Relaxed structures from a DFT study of a free-standing (010) film of 12 cation layers cut from polar orthorhombic (Pca21) ZrO2; polar axis c, bare

They can include metastable forms, forms that only their symmetry keeps from distorting, and reference structures, such as a clean host or a free molecule. Many lattices were held, and may come from another functional. Learned potentials proposed many of the starting structures, and made any amorphous part.

A film (48 O and 24 Zr atoms), relaxed in r2SCAN+rVV10:
72
Lattice="5.0847 0 0 0 5.2732 0 0 0 43.5" pbc="T T F"
O 4.55 0.83 7.004
O 2.008 1.823 7.004
Zr 1.127 0.351 7.995
Zr 3.67 2.302 7.995
O 4.978 3.853 8.83
O 2.436 4.072 8.83
O 2.495 1.316 9.427
O 5.037 1.335 9.427
Zr 1.192 2.871 10.272
Zr 3.734 5.054 10.272
O 3.087 3.321 11.242
O 0.544 4.603 11.242
O 3.123 0.671 12.024
O 0.581 1.98 12.024
Zr 1.236 0.186 12.983
Zr 3.778 2.465 12.983
O 5.047 3.881 13.955
O 2.504 4.042 13.955
O 5.047 1.241 14.362
O 2.505 1.409 14.362
Zr 1.228 2.811 15.333
Zr 3.77 5.111 15.332
O 3.08 3.336 16.326
O 0.537 4.584 16.326
O 3.084 0.698 17.048
O 0.542 1.948 17.048
Zr 1.236 0.169 18.039
Zr 3.778 2.477 18.038
O 5.055 3.865 19.024
O 2.513 4.052 19.024
O 5.055 1.227 19.412
O 2.513 1.415 19.412
Zr 1.235 2.802 20.397
Zr 3.777 5.112 20.397
O 3.079 3.336 21.393
O 0.536 4.577 21.393
O 3.078 0.698 22.106
O 0.536 1.94 22.106
Zr 1.234 0.163 23.102
Zr 3.776 2.473 23.102
O 5.054 3.86 24.087
O 2.511 4.048 24.087
O 5.053 1.224 24.475
O 2.511 1.411 24.475
Zr 1.234 2.799 25.461
Zr 3.776 5.107 25.46
O 3.082 3.328 26.452
O 0.539 4.577 26.452
O 3.076 0.692 27.173
O 0.534 1.939 27.173
Zr 1.224 0.165 28.167
Zr 3.766 2.464 28.166
O 5.043 3.867 29.138
O 2.501 4.035 29.137
O 5.042 1.234 29.544
O 2.5 1.395 29.544
Zr 1.231 2.812 30.517
Zr 3.773 5.09 30.516
O 3.118 3.297 31.475
O 0.576 4.605 31.475
O 3.081 0.674 32.257
O 0.538 1.955 32.258
Zr 1.186 0.223 33.228
Zr 3.728 2.407 33.227
O 2.488 3.942 34.072
O 5.031 3.961 34.072
O 4.971 1.206 34.67
O 2.429 1.424 34.669
Zr 1.12 2.976 35.504
Zr 3.663 4.926 35.504
O 4.544 3.456 36.496
O 2.001 4.448 36.495

A film (48 O and 24 Zr atoms), relaxed in r2SCAN+rVV10:
72
Lattice="5.0847 0 0 0 5.2732 0 0 0 43.5" pbc="T T F"
O 4.555 0.815 6.988
O 2.012 1.808 6.988
Zr 1.131 0.336 7.98
Zr 3.673 2.287 7.981
O 4.981 3.839 8.816
O 2.439 4.057 8.816
O 2.499 1.302 9.413
O 5.041 1.321 9.413
Zr 1.196 2.857 10.258
Zr 3.738 5.04 10.258
O 3.09 3.307 11.228
O 0.548 4.588 11.228
O 3.127 0.657 12.011
O 0.585 1.966 12.011
Zr 1.238 0.174 12.969
Zr 3.781 2.451 12.969
O 5.049 3.869 13.941
O 2.507 4.03 13.941
O 5.05 1.229 14.348
O 2.508 1.396 14.348
Zr 1.23 2.8 15.319
Zr 3.772 5.099 15.319
O 3.081 3.326 16.312
O 0.539 4.573 16.313
O 3.086 0.688 17.034
O 0.543 1.939 17.034
Zr 1.236 0.161 18.025
Zr 3.778 2.468 18.025
O 5.054 3.858 19.01
O 2.512 4.044 19.009
O 5.055 1.221 19.398
O 2.513 1.408 19.399
Zr 1.234 2.797 20.383
Zr 3.777 5.107 20.383
O 3.078 3.331 21.378
O 0.536 4.573 21.378
O 3.078 0.695 22.092
O 0.535 1.937 22.092
Zr 1.232 0.162 23.087
Zr 3.775 2.472 23.088
O 5.052 3.86 24.072
O 2.51 4.047 24.072
O 5.052 1.224 24.461
O 2.509 1.41 24.46
Zr 1.232 2.8 25.445
Zr 3.775 5.108 25.445
O 3.081 3.33 26.436
O 0.538 4.579 26.436
O 3.075 0.694 27.157
O 0.532 1.941 27.157
Zr 1.223 0.169 28.15
Zr 3.766 2.468 28.151
O 5.044 3.87 29.122
O 2.501 4.04 29.122
O 5.041 1.236 29.527
O 2.498 1.401 29.527
Zr 1.229 2.817 30.501
Zr 3.771 5.094 30.5
O 3.113 3.302 31.464
O 0.571 4.608 31.464
O 3.066 0.674 32.236
O 0.523 1.963 32.236
Zr 1.175 0.23 33.216
Zr 3.717 2.407 33.216
O 2.391 3.944 34.06
O 4.934 3.966 34.06
O 2.488 1.316 34.664
O 5.031 1.321 34.665
Zr 1.223 2.973 35.498
Zr 3.765 4.938 35.498
O 2.834 3.5 36.511
O 0.292 4.41 36.512
